Relaxed structures from a DFT study of the reaction Al* + TaF5(g) → [1 Ta in Al's place, with 2 F adsorbed]* + AlF3(g) at a top Al atom (originally bonded to 3 O) on bare α-Al2O3(0001)

They can include metastable forms and reference structures, such as a clean host or a free molecule. Learned potentials proposed many of the starting structures, and made any amorphous part.

A slab (Al55F2O84Ta), relaxed in r2SCAN+rVV10 with the first 35 atoms held:
142
Lattice="12.5758 0 0 -6.2879 10.891 0 0 0 27.5" pbc="T T F"
Al 0.001 0 6
Al 8.085 1.556 6
Al 3.594 3.112 6
Al -0.897 4.668 6
Al 7.187 6.224 6
Al 2.696 7.78 6
Al -1.796 9.335 6
O 11.002 0.59 6.137
O 1.299 1.069 6.137
O 3.871 1.453 6.137
O 6.511 2.146 6.137
O 9.383 2.625 6.137
O -0.621 3.009 6.137
O 2.019 3.702 6.137
O 4.892 4.181 6.137
O 7.464 4.565 6.137
O -2.472 5.258 6.137
O 0.401 5.737 6.137
O 2.972 6.121 6.137
O 5.612 6.814 6.137
O -4.091 7.293 6.137
O -1.519 7.677 6.137
O 1.121 8.369 6.137
O 3.994 8.848 6.137
O 6.565 9.233 6.137
O -3.37 9.925 6.137
O -0.498 10.404 6.137
O 2.074 10.789 6.137
Al 5.391 1.038 7.002
Al 0.899 2.594 7.002
Al 8.984 4.149 7.002
Al 4.492 5.705 7.002
Al 0.001 7.261 7.002
Al -4.491 8.817 7.002
Al 3.594 10.373 7.002
Al 2.694 0.519 7.284
Al 10.78 2.071 7.283
Al 6.288 3.629 7.281
Al 1.799 5.188 7.283
Al -2.694 6.744 7.282
Al 5.387 8.301 7.284
Al 0.903 9.853 7.284
O 4.275 0.065 8.283
O 6.784 0.566 8.276
O 9.597 0.937 8.27
O -0.209 1.625 8.279
O 2.301 2.118 8.282
O 5.103 2.491 8.285
O 7.87 3.177 8.285
O 10.384 3.675 8.285
O 0.611 4.047 8.285
O 3.376 4.727 8.28
O 5.893 5.223 8.279
O 8.697 5.6 8.288
O -1.115 6.289 8.28
O 1.402 6.785 8.281
O 4.205 7.148 8.274
O 6.976 7.838 8.283
O -3.09 8.338 8.287
O -0.289 8.715 8.28
O 2.479 9.395 8.274
O 5 9.892 8.273
O -4.777 10.268 8.282
Al 12.575 -0.001 9.178
Al 8.092 1.548 9.155
Al 3.589 3.111 9.173
Al -0.898 4.673 9.156
Al 7.181 6.218 9.156
Al 2.701 7.782 9.184
Al -1.794 9.343 9.176
Al 5.395 1.037 9.586
Al 0.894 2.591 9.587
Al 8.985 4.144 9.607
Al 4.48 5.718 9.581
Al 0.018 7.272 9.58
Al -4.496 8.819 9.586
Al 3.593 10.356 9.614
O 8.352 0.118 10.431
O 11.196 0.48 10.429
O 3.813 8.722 10.44
O 1.114 0.982 10.482
O 3.885 1.663 10.483
O 6.696 2.051 10.483
O 9.203 2.53 10.482
O -0.635 3.222 10.489
O 2.188 3.59 10.485
O 4.702 4.093 10.47
O 7.47 4.772 10.488
O -2.296 5.152 10.491
O 0.215 5.646 10.473
O 2.98 6.323 10.477
O 5.787 6.698 10.475
O 8.309 7.176 10.487
O -1.5 7.887 10.47
O 1.294 8.26 10.475
O 6.583 9.433 10.483
O -3.198 9.808 10.482
O -0.682 10.315 10.486
Al 10.768 1.999 11.425
Al 6.264 3.635 11.409
Al -2.664 6.765 11.414
Al 2.68 0.519 11.476
Al 1.813 5.205 11.478
Al 5.357 8.34 11.501
Al 0.938 9.852 11.498
Al 8.129 1.492 11.719
Al -0.877 4.688 11.713
Al 7.151 6.235 11.712
Al 3.594 3.11 11.76
Al 2.709 7.829 11.778
Al -1.791 9.341 11.761
Al 6.245 10.882 11.777
O 6.967 0.468 12.616
O 9.623 1.13 12.593
O -0.414 1.555 12.601
O 2.48 2.007 12.63
O 5.139 2.7 12.605
O 0.611 4.258 12.619
O 3.206 4.635 12.627
O 6.091 5.099 12.631
O -1.309 6.188 12.627
O 1.578 6.684 12.618
O 4.223 7.353 12.624
O 6.795 7.734 12.624
O -2.934 8.206 12.602
O -0.279 8.918 12.629
O 2.341 9.363 12.578
O 5.105 9.806 12.585
O -4.784 10.486 12.625
O -2.206 10.858 12.628
O 7.715 3.07 12.658
O -2.028 3.596 12.682
O 8.692 5.768 12.669
Al 5.386 1.032 12.755
Al 0.904 2.596 12.756
Al 4.505 5.702 12.788
Al 0.004 7.264 12.795
Al -4.503 8.83 12.765
Al 3.591 10.392 13.275
Ta 8.978 4.131 13.432
F 3.574 10.437 14.938
F 8.959 4.171 15.298
